Relaxed surfaces of La5Al3Ti3O18 (P-1)

Miller indices refer to the conventional cell with roughly a = 9.4 Å, b = 9.4 Å, c = 9.4 Å, alpha = 80.5°, beta = 119.9°, gamma = 80.4°. A slab's termination, or an adsorbate's site, needn't be the most stable one. Unless it was free, the lattice is the bulk crystal's, which may come from another functional.

A (011) slab (12 Al, 20 La, 72 O and 12 Ti atoms), relaxed in r2SCAN:
116
Lattice="9.3892 0 0 3.1443 10.4 0 0 0 30.5014" pbc="T T F"
O 3.565 3.388 7.426
Ti 2.237 3.824 8.431
O 1.783 5.655 8.728
O 0.845 2.655 8.766
O 4.481 0.364 8.937
La 5.369 2.777 9.009
O 0.027 0.065 9.094
O 5.919 5.096 9.066
Ti 8.722 1.676 9.506
Al 10.067 6.738 9.644
O 9.553 8.443 9.684
La 2.301 0.275 9.858
O 7.7 3.301 9.882
O 7.002 0.824 9.971
O 3.143 3.452 10.006
La 4.189 6.11 10.041
O 4.612 8.382 10.172
O 8.731 5.814 10.278
Ti 8.625 10.004 10.255
Al 7.072 4.977 10.513
O 11.112 6.879 11.104
O 7.066 9.198 11.111
O 9.361 1.623 11.216
La 11.804 9.294 11.193
O 4.687 1.481 11.342
O 5.456 3.97 11.312
La 10.173 3.959 11.341
O 6.319 6.533 11.43
Al 3.882 3.105 11.821
Al 5.499 8.286 11.802
O 4.759 10.052 12.141
O 9.442 9.763 12.177
La 6.972 2.038 12.268
O 7.8 4.454 12.305
O 3.116 4.783 12.254
La 8.572 7.408 12.316
O 2.322 2.24 12.38
O 4.012 7.308 12.464
Ti 2.434 6.483 12.956
Al 0.783 1.063 13.092
O 8.548 0.226 13.252
O 10.118 5.43 13.274
La 3.867 0.274 13.364
La 5.511 5.402 13.438
O 6.344 8.228 13.458
O 9.468 2.813 13.561
O 4.582 2.991 13.619
O 10.864 7.995 13.588
Ti 8.598 4.4 14.072
Al 10.324 9.758 14.126
O 6.195 0.971 14.397
O 7.848 6.226 14.419
O 1.772 0.923 14.61
O 8.6 8.852 14.649
La 2.33 3.387 14.694
O 3.01 5.891 14.713
O 6.969 3.705 14.766
Ti 7.012 7.929 15.192
Ti 5.522 2.471 15.309
O 5.564 6.695 15.736
O 9.523 4.509 15.789
La 10.204 7.013 15.808
O 3.933 1.548 15.853
O 10.761 9.477 15.892
O 4.685 4.174 16.083
O 6.339 9.43 16.104
Al 2.21 0.642 16.376
Ti 3.935 6 16.429
O 1.669 2.405 16.914
O 7.951 7.409 16.882
O 3.065 7.587 16.941
O 6.189 2.172 17.044
La 7.022 4.998 17.063
La 8.666 10.126 17.137
O 2.415 4.971 17.227
O 3.985 10.174 17.249
Al 11.75 9.337 17.41
Ti 10.1 3.917 17.546
O 8.522 3.092 18.037
O 10.211 8.16 18.121
La 3.962 2.992 18.186
O 9.417 5.617 18.248
O 4.733 5.946 18.196
La 5.562 8.362 18.234
O 3.092 0.637 18.324
O 7.775 0.348 18.361
Al 7.035 2.114 18.699
Al 8.651 7.296 18.68
O 6.214 3.867 19.071
La 2.361 6.441 19.16
O 7.078 6.43 19.189
O 7.846 8.919 19.16
La 0.73 1.106 19.308
O 3.172 8.777 19.285
O 5.467 1.202 19.39
O 1.422 3.521 19.397
Al 5.462 5.423 19.989
Ti 3.908 0.396 20.247
O 3.803 4.586 20.224
O 7.922 2.018 20.33
La 8.344 4.29 20.46
O 9.39 6.948 20.496
O 5.532 9.576 20.53
O 4.833 7.099 20.62
La 10.232 10.125 20.644
O 2.98 1.957 20.818
Al 2.467 3.662 20.858
Ti 3.811 8.724 20.995
O 6.615 5.304 21.436
O 12.507 10.335 21.408
La 7.164 7.623 21.493
O 8.052 10.036 21.564
O 11.688 7.746 21.736
O 10.751 4.745 21.774
Ti 10.296 6.576 22.07
O 8.968 7.012 23.076

A (110) slab (12 Al, 20 La, 72 O and 12 Ti atoms), relaxed in r2SCAN:
116
Lattice="9.4266 0 0 -3.1213 10.407 0 0 0 30.7687" pbc="T T F"
O -0.681 4.315 7.7
O 5.041 0.175 8.034
O 7.287 1.888 8.808
Ti 7.486 3.761 8.756
O 1.738 1.927 8.876
La 1.414 4.291 9.043
O 0.462 7.614 9.045
La -0.107 10.183 9.042
O 6.137 5.044 9.072
Ti 5.945 0.673 9.442
O 3.302 6.644 9.856
O 3.599 3.946 10.039
Al 4.616 5.353 10.068
O -0.804 3.88 10.206
O -2.462 9.152 10.205
La -0.023 1.336 10.29
O 4.534 1.43 10.268
La -1.576 6.723 10.315
O 2.392 9.29 10.303
Ti 1.631 7.473 10.414
Al 3.136 2.474 10.964
O 0.747 5.819 11.013
O 7.224 0.546 11.217
O 2.361 0.628 11.247
O 1.4 3.121 11.325
O 5.525 6.169 11.345
O -0.052 8.434 11.45
La 4.659 8.44 11.405
Al -0.019 4.272 11.904
Al -1.601 9.451 11.92
O -1.454 5.426 12.402
La 1.497 10.393 12.45
O 0.092 0.124 12.535
O 2.363 7.777 12.47
O 3.753 2.415 12.641
O 8.6 2.678 12.619
O 6.999 7.894 12.6
Ti 7.766 1.041 13.023
Al 6.265 6.061 13.051
La 0.004 7.088 13.534
La 1.561 1.884 13.632
O 0.713 4.568 13.617
O 4.094 9.582 13.552
O -0.736 9.766 13.612
O 6.127 1.68 13.684
O 5.678 4.453 13.743
O 4.761 7.037 13.807
Al 4.714 2.925 14.112
Ti 3.139 7.939 14.186
O 1.677 9.216 14.682
La 7.807 3.806 14.762
O 7.137 6.335 14.772
La 6.244 9.018 14.83
O 8.515 1.18 14.851
O 3.249 3.885 14.882
O 3.801 1.306 14.986
O 2.127 6.53 14.992
Ti 1.591 4.656 15.304
Ti -0.024 9.994 15.464
O 0.887 2.937 15.783
O -0.56 8.119 15.777
O 1.439 0.358 15.887
O 5.6 3.063 15.918
La 4.75 5.632 15.939
La 6.308 0.437 16.007
O 3.856 8.315 15.997
O -0.109 5.434 16.087
Ti -1.572 6.711 16.583
Al -0.026 1.318 16.656
O 6.233 7.612 16.961
O 5.316 10.197 17.026
La 3.127 2.359 17.137
O 7.988 2.563 17.085
O 2.303 4.884 17.157
O 6.9 5.068 17.216
La 1.563 7.562 17.235
O 0.855 10.082 17.152
Ti 6.349 3.202 17.745
Al 4.729 8.589 17.718
O 5.515 1.565 18.149
O 0.935 1.828 18.128
O 4.596 4.119 18.233
O 3.995 6.756 18.169
La 0.07 4.257 18.319
O -0.796 6.873 18.299
O 3.021 9.224 18.367
Al 3.168 5.199 18.849
Al 1.586 10.378 18.865
O 1.619 6.216 19.319
O 3.289 1.122 19.443
La 6.335 6.21 19.363
O 5.469 8.481 19.424
O 2.328 3.615 19.521
O 6.891 3.697 19.552
Al 1.552 1.769 19.805
O 0.82 8.831 19.755
Ti -0.064 7.177 20.354
O 0.154 2.813 20.501
La 4.712 2.907 20.479
O -0.825 5.36 20.466
La 3.143 7.927 20.454
O 5.492 0.363 20.563
O 4.029 5.498 20.564
O 1.09 0.297 20.729
Al 6.377 9.297 20.7
O -1.735 8.006 20.912
Ti 8.17 3.57 21.326
La 1.674 4.467 21.726
O 1.105 7.036 21.724
O 4.857 9.605 21.696
La 0.153 10.359 21.726
O 2.951 2.316 21.893
Ti 6.629 0.482 22.012
O 6.828 2.355 21.961
O -0.353 4.068 22.735
O 2.248 10.335 23.069

A (11-2) slab (18 Al, 30 La, 108 O and 18 Ti atoms), relaxed in r2SCAN with the first 80 atoms held:
174
Lattice="12.1681 0 0 4.9362 14.5741 0 0 0 27.3852" pbc="T T F"
O 6.286 0.046 11.742
La 8.598 1.149 11.738
La 15.878 10.994 11.745
O 6.342 12.084 11.747
La 12.274 12.209 11.738
La 8.498 13.389 11.66
O 2.356 1.246 11.752
La 4.893 2.432 11.786
O 11.108 2.54 11.764
O 7.17 3.519 11.782
La 13.385 3.627 11.76
O 3.754 4.813 11.794
La 9.68 4.91 11.808
O 11.992 6.013 11.804
O 8.758 7.342 11.773
La 10.94 8.424 11.808
O 4.704 8.55 11.799
La 7.336 9.639 11.8
O 13.722 9.706 11.768
O 9.492 10.928 11.778
O 14.456 13.292 11.773
La 2.548 7.244 11.886
O 11.627 10.373 13.376
O 4.326 0.765 13.488
O 9.147 3.101 13.498
O 14.014 5.529 13.542
Ti 2.404 1.197 13.618
Ti 10.919 2.358 13.625
O 2.902 3.086 13.644
O 8.047 5.408 13.631
O 12.714 7.898 13.569
O 6.82 8.143 13.603
O 5.395 10.332 13.592
Ti 6.048 12.147 13.629
O 10.19 12.816 13.561
O 16.476 12.802 13.625
O 10.185 0.614 13.679
Al 7.23 3.766 13.68
Al 3.814 4.916 13.73
Al 12.194 6.059 13.693
Al 8.406 7.202 13.655
Al 4.989 8.352 13.706
O 9.317 9.032 13.742
O 14.203 11.504 13.706
Al 14.662 13.346 13.693
O 6.824 1.786 13.793
O 5.399 3.975 13.783
O 11.674 4.22 13.816
O 10.374 6.589 13.843
O 4.173 6.709 13.754
Ti 13.469 9.76 13.76
Ti 9.815 10.921 13.767
O 6.966 13.876 13.824
O 12.847 13.89 13.76
Ti 11.108 14.545 13.756
O 3.073 9.017 13.887
O 7.894 11.353 13.898
O 0.593 1.745 14.009
La 9.672 4.874 15.499
O 5.877 0.034 15.639
La 8.51 1.124 15.64
O 2.727 1.19 15.607
O 10.666 2.412 15.617
La 4.883 2.479 15.585
O 7.516 3.568 15.586
La 1.28 3.694 15.577
O 3.461 4.776 15.613
O 12.396 6.105 15.582
La 2.539 7.208 15.578
O 8.465 7.305 15.591
La 11.003 8.491 15.625
O 5.05 8.599 15.603
O 13.28 9.578 15.622
La 7.327 9.686 15.599
O 9.864 10.872 15.633
La 15.79 10.969 15.647
O 5.934 12.072 15.643
O 14.868 13.401 15.612
La 17.05 14.483 15.648
La 8.657 13.303 15.726
O 2.73 1.286 7.913
O 3.28 4.815 7.922
O 12.581 5.904 7.905
O 13.224 9.852 7.892
O 9.965 11.328 7.925
O 10.662 14.474 7.927
La 14.46 7.167 8.141
La 8.626 13.407 8.142
La 4.783 2.218 8.176
La 1.319 3.633 8.163
La 12.127 12.103 8.188
O 5.507 4.124 9.523
O 3.164 9.073 9.522
Ti 13.522 9.766 9.632
O 7.875 11.63 9.644
O 6.602 1.834 9.746
O 12.779 1.955 9.661
O 11.546 4.134 9.702
Ti 11.949 6.022 9.68
O 4.114 6.756 9.694
Ti 9.631 10.762 9.678
O 12.839 13.843 9.691
O 6.838 13.884 9.704
Al 6.171 0.005 9.806
Al 2.249 1.118 9.796
O 10.276 6.705 9.783
O 9.086 9.034 9.837
O 13.995 11.627 9.809
O 10.243 0.636 9.915
O 3.083 2.969 9.905
Ti 3.821 4.901 9.861
O 7.998 5.446 9.893
O 12.956 7.794 9.9
O 6.744 7.896 9.891
O 4.279 12.628 9.933
O 4.232 0.578 10.009
Al 10.981 2.262 10.01
Ti 7.402 3.725 10.006
Al 8.458 7.232 10.009
Ti 5.036 8.522 10
O 5.55 10.332 10.034
Al 6.021 12.236 9.995
O 10.387 12.814 10.016
Al 14.851 13.454 10.034
O 9.147 2.994 10.081
O 1.818 5.337 10.06
O 11.588 10.413 10.061
O 0.631 1.705 17.324
O 10.401 6.781 17.325
O 15.241 9.124 17.304
O 6.669 1.786 17.351
Ti 7.183 3.596 17.385
Al 3.761 4.886 17.377
Ti 4.817 8.393 17.379
Al 13.407 9.856 17.375
O 7.988 11.54 17.377
Al 14.473 13.238 17.351
O 6.769 13.878 17.369
Al 11.135 14.456 17.39
O 3.134 3.084 17.548
O 5.476 4.222 17.494
O 11.431 4.324 17.485
O 4.222 6.672 17.493
Ti 8.398 7.217 17.524
O 9.137 9.149 17.48
O 14.145 11.482 17.47
O 12.877 14.064 17.452
O 10.393 0.491 17.576
O 1.944 5.413 17.602
O 5.617 10.284 17.64
Al 9.971 11 17.589
Al 6.049 12.113 17.579
O 4.345 0.488 17.742
Ti 2.589 1.356 17.707
O 8.106 5.362 17.691
Ti 12.438 6.096 17.705
O 12.842 7.984 17.683
O 11.609 10.163 17.724
O 10.318 12.809 17.681
O 16.485 12.849 17.694
Ti 10.865 2.352 17.753
O 9.056 3.045 17.863
O 6.713 7.994 17.862
La 0.093 0.015 19.197
La 9.928 4.951 19.245
La 10.901 8.485 19.222
La 7.436 9.9 19.21
La 8.53 13.285 19.244
O 2.255 0.79 19.461
O 11.163 2.266 19.494
O 11.806 6.214 19.481
O 8.94 7.303 19.463
O 9.49 10.832 19.472
O 6.493 12.218 19.459
